Relaxed structures from a DFT study of Te on Ge's site at the intrinsic stacking fault on (111) in Ge (Fd-3m)

They can include metastable forms, forms that only their symmetry keeps from distorting, and reference structures, such as a clean host or a free molecule. Many lattices were held, and may come from another functional. Learned potentials proposed many of the starting structures, and made any amorphous part.

A periodic cell with the fault and a point defect at one site (191 Ge and 1 Te atoms), relaxed in r2SCAN:
192
Lattice="12.0491 -6.9566 0 0 13.9131 0 0 0 26.2725" pbc="T T T"
Ge 6.022 -3.474 2.442
Ge 8.035 0 2.448
Ge 6.031 3.48 2.443
Ge 0.004 6.95 2.442
Ge 4.018 6.956 2.449
Ge 10.03 -3.477 2.453
Ge 4.027 0.008 2.454
Ge 2.021 3.48 2.453
Ge 10.048 3.467 2.453
Ge 8.027 6.965 2.453
Ge 2.005 10.423 2.453
Ge 0.003 0 2.752
Ge 8.025 -4.633 3.275
Ge 2.055 -1.186 3.314
Ge 6.031 -1.16 3.274
Ge 10.043 -1.156 3.272
Ge 4.027 2.324 3.274
Ge 8.032 2.316 3.273
Ge 0.001 2.37 3.315
Ge 2.012 5.8 3.274
Ge 6.023 5.795 3.273
Ge 10.001 5.773 3.314
Ge 0.002 9.264 3.275
Ge 4.022 9.273 3.272
Ge 8.034 -4.636 5.732
Ge 6.03 -1.16 5.732
Ge 10.045 -1.158 5.73
Ge 4.023 2.321 5.732
Ge 8.036 2.321 5.73
Ge 2.012 5.799 5.732
Ge 6.029 5.797 5.73
Ge 0.004 9.273 5.732
Ge 4.021 9.275 5.73
Ge 2.03 -1.168 5.76
Ge 0.005 2.339 5.76
Ge 10.03 5.789 5.759
Ge 10.044 -5.795 6.545
Ge 8.038 -2.317 6.546
Ge 2.014 1.161 6.546
Ge 6.031 1.16 6.544
Ge 10.043 1.159 6.545
Ge 4.021 4.64 6.544
Ge 2.014 8.116 6.546
Ge 6.027 8.115 6.545
Ge 0.006 11.593 6.545
Ge 4.036 -2.329 6.569
Ge 8.023 4.631 6.569
Ge 0.002 4.657 6.569
Ge 10.042 -5.797 9.001
Ge 4.027 -2.325 9.019
Ge 8.035 -2.319 9.002
Ge 2.011 1.159 9.002
Ge 6.027 1.159 9.001
Ge 10.043 1.158 9.001
Ge 0.002 4.647 9.019
Ge 4.018 4.637 9.001
Ge 8.025 4.632 9.019
Ge 2.01 8.115 9.002
Ge 6.026 8.115 9.002
Ge 0.002 11.592 9.001
Ge 6.035 -3.483 9.832
Ge 10.042 -3.478 9.823
Ge 0.002 -0.001 9.821
Ge 4.021 0 9.822
Ge 8.035 -0.001 9.822
Ge 2.012 3.479 9.821
Ge 6.018 3.473 9.833
Ge 10.043 3.477 9.821
Ge 0.002 6.964 9.832
Ge 4.018 6.956 9.822
Ge 8.034 6.957 9.821
Ge 2.011 10.433 9.823
Ge 6.032 -3.481 12.299
Ge 10.041 -3.48 12.294
Ge 0.002 -0.001 12.295
Ge 4.019 0.001 12.292
Ge 8.035 -0.001 12.296
Ge 2.012 3.476 12.291
Ge 6.02 3.474 12.301
Ge 10.044 3.478 12.291
Ge 0.002 6.961 12.299
Ge 4.018 6.957 12.296
Ge 8.036 6.957 12.292
Ge 2.008 10.432 12.294
Ge 10.042 -5.799 13.118
Ge 4.018 -2.32 13.106
Ge 8.037 -2.319 13.12
Ge 2.011 1.159 13.116
Ge 6.026 1.155 13.12
Ge 10.041 1.161 13.118
Ge 0.002 4.636 13.106
Ge 4.015 4.639 13.12
Ge 8.034 4.637 13.107
Ge 2.011 8.116 13.12
Ge 6.028 8.113 13.118
Ge 0.001 11.593 13.118
Ge 10.041 -5.799 15.591
Ge 4.016 -2.318 15.578
Ge 8.035 -2.319 15.59
Ge 2.011 1.159 15.59
Ge 6.026 1.157 15.591
Ge 10.041 1.159 15.59
Ge 0.002 4.634 15.578
Ge 4.016 4.638 15.591
Ge 8.037 4.639 15.578
Ge 2.011 8.115 15.591
Ge 6.026 8.114 15.59
Ge 0.001 11.592 15.591
Ge 6.022 -3.476 16.399
Ge 10.045 -3.478 16.405
Ge 0.002 -0.001 16.408
Ge 4.018 -0.003 16.407
Ge 8.035 0 16.41
Ge 2.008 3.478 16.407
Ge 6.031 3.481 16.398
Ge 10.041 3.479 16.407
Ge 0.002 6.95 16.398
Ge 4.019 6.956 16.411
Ge 8.035 6.954 16.407
Ge 2.012 10.435 16.406
Ge 10.038 -3.478 18.86
Ge 4.018 -0.001 18.861
Ge 8.033 -0.002 18.866
Ge 2.009 3.478 18.861
Ge 6.032 3.481 18.851
Ge 10.039 3.474 18.861
Ge -0.001 6.945 18.85
Ge 4.016 6.955 18.866
Ge 8.029 6.954 18.861
Ge 2.009 10.43 18.86
Ge 6.015 10.438 18.85
Ge 0 13.911 18.866
Ge 12.048 -4.637 19.676
Ge 6.024 -1.161 19.68
Ge 10.041 -1.161 19.681
Ge 4.027 2.323 19.66
Ge 8.032 2.317 19.681
Ge 2.007 5.795 19.68
Ge 6.024 5.795 19.681
Ge 10.039 5.795 19.677
Ge -0.001 9.261 19.658
Ge 4.016 9.274 19.681
Ge 8.021 9.279 19.658
Ge 2.01 12.75 19.676
Ge 8.014 -4.626 22.113
Ge 6.029 -1.159 22.139
Ge 10.039 -1.157 22.14
Ge 0 2.334 22.137
Ge 4.037 2.329 22.116
Ge 8.033 2.314 22.14
Ge 2.012 5.798 22.139
Ge 6.021 5.797 22.14
Ge 10.027 5.787 22.138
Ge 0.002 9.25 22.113
Ge 4.019 9.27 22.14
Ge 2.023 12.744 22.136
Ge 10.025 -5.789 22.904
Ge 2.026 1.168 22.903
Ge 0.001 11.573 22.904
Ge 4.028 -2.326 22.962
Ge 8.035 -2.319 22.963
Ge 6.025 1.157 22.965
Ge 10.043 1.16 22.964
Ge 0.001 4.649 22.961
Ge 4.016 4.637 22.965
Ge 8.023 4.63 22.962
Ge 2.011 8.115 22.964
Ge 6.028 8.114 22.964
Ge 9.815 -5.663 25.326
Ge 2.242 1.292 25.325
Ge 0.005 11.33 25.327
Ge 4.029 -2.323 25.419
Ge 8.018 -2.301 25.421
Ge 10.041 1.14 25.423
Ge 6.049 1.166 25.423
Ge 0.004 4.648 25.419
Ge 8.028 4.633 25.418
Ge 4.035 4.653 25.423
Ge 2.017 8.093 25.421
Ge 6.009 8.123 25.423
Ge 6.034 -3.48 26.255
Ge 10.027 -3.423 26.263
Te 0.003 0.002 26.262
Ge 4.075 -0.015 26.264
Ge 8.034 0.001 26.259
Ge 10.006 3.44 26.263
Ge 2.026 3.533 26.264
Ge 6.022 3.476 26.256
Ge 7.983 6.942 26.263
Ge 0.005 6.963 26.255
Ge 4.019 6.955 26.259
Ge 2.051 10.394 26.263
